Relaxed surfaces of Ti4CN3 (R-3m)

Miller indices refer to the conventional cell with roughly a = 3.0 Å, c = 29.4 Å. A slab's termination, or an adsorbate's site, needn't be the most stable one. Unless it was free, the lattice is the bulk crystal's, which may come from another functional.

A (01-18) slab (5 C, 15 N and 20 Ti atoms), relaxed in PBEsol:
40
Lattice="2.9881 0 0 0 11.9568 0 0 0 23.1891" pbc="T T F"
N 0 0.039 7.337
N 0 2.994 7.339
N 0 5.928 7.335
C 0 8.981 7.302
Ti 1.494 7.472 7.432
Ti 1.494 1.497 7.507
Ti 1.494 4.47 7.495
Ti 1.494 10.481 7.472
Ti 0 0.029 9.483
N 1.494 1.494 9.501
Ti 0 2.958 9.498
N 1.494 4.465 9.457
Ti 0 5.992 9.509
C 1.494 7.478 9.458
Ti 0 8.966 9.487
N 1.494 10.486 9.475
N 0 0.004 11.595
Ti 1.494 1.481 11.59
N 0 2.966 11.598
Ti 1.494 4.483 11.602
C 0 5.983 11.595
Ti 1.494 7.483 11.587
N 0 9 11.591
Ti 1.494 10.484 11.599
N 1.494 1.48 13.714
Ti 0 2.999 13.702
C 1.494 4.488 13.731
Ti 0 5.973 13.681
N 1.494 7.5 13.732
Ti 0 9.007 13.691
N 1.494 10.472 13.688
Ti 0 11.937 13.706
Ti 1.494 1.485 15.717
Ti 1.494 7.496 15.694
Ti 1.494 10.469 15.683
Ti 1.494 4.494 15.757
C 0 2.985 15.888
N 0 6.038 15.854
N 0 8.972 15.85
N 0 11.927 15.853

A (0 1 -1 11) slab (12 C, 36 N and 48 Ti atoms), relaxed in PBEsol with the first 34 atoms held:
96
Lattice="5.9762 0 0 1.494 13.6153 0 0 0 25.8352" pbc="T T F"
Ti 1.494 12.648 11.062
Ti 4.482 12.648 11.062
N 1.494 0.496 11.281
N 4.482 0.496 11.281
Ti 2.988 1.959 11.5
Ti 5.976 1.959 11.5
N 1.494 3.426 11.723
N 4.482 3.426 11.723
Ti 2.988 4.926 11.977
Ti 5.976 4.926 11.977
C 1.494 6.402 12.209
C 4.482 6.402 12.209
Ti 2.988 7.877 12.44
Ti 5.976 7.877 12.44
N 1.494 9.377 12.694
N 4.482 9.377 12.694
Ti 2.988 10.845 12.918
Ti 5.976 10.845 12.918
N 1.494 12.308 13.137
N 4.482 12.308 13.137
Ti 1.494 0.155 13.355
Ti 4.482 0.155 13.355
N 2.988 1.623 13.579
N 5.976 1.623 13.579
Ti 1.494 3.123 13.833
Ti 4.482 3.123 13.833
C 2.988 4.598 14.064
C 5.976 4.598 14.064
Ti 1.494 6.074 14.296
Ti 4.482 6.074 14.296
N 2.988 7.574 14.55
N 5.976 7.574 14.55
Ti 1.494 9.041 14.773
Ti 4.482 9.041 14.773
Ti 5.977 3.015 7.447
N 1.407 4.232 7.569
N 4.57 4.232 7.572
Ti 2.989 5.551 7.927
Ti 5.976 5.713 7.979
N 1.501 7.062 8.009
N 4.476 7.062 8
Ti 2.988 8.527 8.341
Ti 5.977 8.562 8.346
C 1.495 10.037 8.443
C 4.481 10.039 8.448
Ti 2.985 11.472 8.846
Ti 5.981 11.479 8.848
N 1.494 12.968 8.935
N 4.482 12.984 8.928
Ti 1.514 0.749 9.299
Ti 4.461 0.754 9.302
N 5.977 2.284 9.316
N 2.987 2.251 9.418
Ti 1.543 3.702 9.631
Ti 4.433 3.696 9.623
N 2.988 5.229 9.863
N 5.976 5.254 9.878
Ti 1.504 6.745 10.162
Ti 4.473 6.745 10.159
C 2.989 8.218 10.348
C 5.976 8.221 10.35
Ti 1.496 9.683 10.607
Ti 4.482 9.683 10.605
N 2.987 11.174 10.828
N 5.978 11.175 10.829
N 2.988 10.506 14.977
N 5.976 10.504 14.977
Ti 1.491 11.948 15.196
Ti 4.486 11.952 15.201
N 2.989 13.424 15.436
N 5.976 13.429 15.441
Ti 2.997 1.325 15.651
Ti 5.966 1.321 15.665
C 1.494 2.774 15.912
C 4.483 2.795 15.946
Ti 3.021 4.299 16.18
Ti 5.945 4.297 16.171
N 4.483 5.838 16.388
Ti 3.019 7.302 16.519
Ti 5.945 7.307 16.522
N 1.494 5.773 16.553
N 1.495 8.714 16.905
N 4.482 8.692 16.908
Ti 2.98 10.189 16.944
Ti 5.984 10.196 16.946
N 1.495 11.604 17.32
N 4.481 11.6 17.322
Ti 2.989 13.08 17.401
Ti 5.975 13.105 17.413
C 3.002 0.915 17.817
C 5.963 0.916 17.815
Ti 1.495 2.331 17.896
Ti 4.482 2.449 17.943
N 2.887 3.835 18.266
N 6.078 3.835 18.269
Ti 1.493 5.03 18.405
